Relaxed surfaces of Cu2TiTe3 (C2/m)

Miller indices refer to the conventional cell with roughly a = 19.7 Å, b = 4.0 Å, c = 7.1 Å, beta = 95.9°. A slab's termination, or an adsorbate's site, needn't be the most stable one. Unless it was free, the lattice is the bulk crystal's, which may come from another functional.

A (20-1) slab with NH2 added as an adsorbate (16 Cu, 2 H, 1 N, 24 Te and 8 Ti atoms), relaxed in r2SCAN with the first 30 atoms held:
51
Lattice="8.0044 0 0 2.0011 11.4999 0 0 0 25.0894" pbc="T T F"
Te 2.001 7.019 6.084
Te 6.003 7.019 6.084
Te 2.001 3.229 6.458
Te 6.003 3.229 6.458
Ti 4.002 5.282 6.924
Ti 8.004 5.282 6.924
Te 4.002 10.529 6.934
Te 8.004 10.529 6.934
Cu 2.001 9.124 7.753
Cu 6.003 9.124 7.753
Cu 2.001 1.301 8.201
Cu 6.003 1.301 8.201
Cu 4.002 2.954 8.266
Cu 8.004 2.954 8.266
Cu 2.001 6.61 8.609
Cu 6.003 6.61 8.609
Te 4.002 5.255 9.508
Te 8.004 5.255 9.508
Ti 4.002 10.404 9.57
Ti 8.004 10.404 9.57
Te 4.002 1.023 9.968
Te 8.004 1.023 9.968
Te 2.001 8.64 10.262
Te 6.003 8.64 10.262
Te 2.001 3.416 12.327
Te 6.003 3.416 12.327
Te 4.002 11.033 12.622
Te 8.004 11.033 12.622
Ti 4.002 1.652 13.019
Ti 8.004 1.652 13.019
Te 8 6.782 13.109
Te 4 6.849 13.237
Cu 2.014 5.449 14.017
Cu 5.982 5.447 14.021
Cu 8.003 9.103 14.305
Cu 2.009 10.746 14.34
Cu 5.996 10.757 14.347
Cu 4.004 9.088 14.507
Cu 1.989 2.922 14.83
Cu 6.012 2.922 14.831
Te 4 1.525 15.652
Te 8.004 1.503 15.651
Ti 8.003 6.799 15.702
Ti 4.002 6.776 16.064
Te 1.893 8.921 16.146
Te 6.109 8.925 16.146
Te 1.919 4.958 16.52
Te 6.083 4.958 16.522
N 4.003 7.276 17.915
H 3.996 8.191 18.347
H 4.013 6.567 18.639

A (20-1) slab (16 Cu, 24 Te and 8 Ti atoms), relaxed in r2SCAN with the first 30 atoms held:
48
Lattice="8.0044 0 0 2.0011 11.4999 0 0 0 25.0894" pbc="T T F"
Te 2.001 7.019 6.084
Te 6.003 7.019 6.084
Te 2.001 3.229 6.458
Te 6.003 3.229 6.458
Ti 4.002 5.282 6.924
Ti 8.004 5.282 6.924
Te 4.002 10.529 6.934
Te 8.004 10.529 6.934
Cu 2.001 9.124 7.753
Cu 6.003 9.124 7.753
Cu 2.001 1.301 8.201
Cu 6.003 1.301 8.201
Cu 4.002 2.954 8.266
Cu 8.004 2.954 8.266
Cu 2.001 6.61 8.609
Cu 6.003 6.61 8.609
Te 4.002 5.255 9.508
Te 8.004 5.255 9.508
Ti 4.002 10.404 9.57
Ti 8.004 10.404 9.57
Te 4.002 1.023 9.968
Te 8.004 1.023 9.968
Te 2.001 8.64 10.262
Te 6.003 8.64 10.262
Te 2.001 3.416 12.327
Te 6.003 3.416 12.327
Te 4.002 11.033 12.622
Te 8.004 11.033 12.622
Ti 4.002 1.652 13.019
Ti 8.004 1.652 13.019
Te 4.002 6.797 13.081
Te 8.004 6.798 13.08
Cu 2 5.443 13.976
Cu 6.004 5.444 13.976
Cu 4.003 9.098 14.32
Cu 8.005 9.098 14.319
Cu 2.002 10.75 14.383
Cu 6.003 10.751 14.383
Cu 2 2.933 14.838
Cu 6.005 2.934 14.838
Te 4.002 1.526 15.654
Te 8.005 1.525 15.654
Ti 4.002 6.775 15.664
Ti 8.006 6.773 15.664
Te 2.001 8.825 16.128
Te 6.004 8.825 16.127
Te 2.002 5.037 16.504
Te 6.004 5.038 16.504
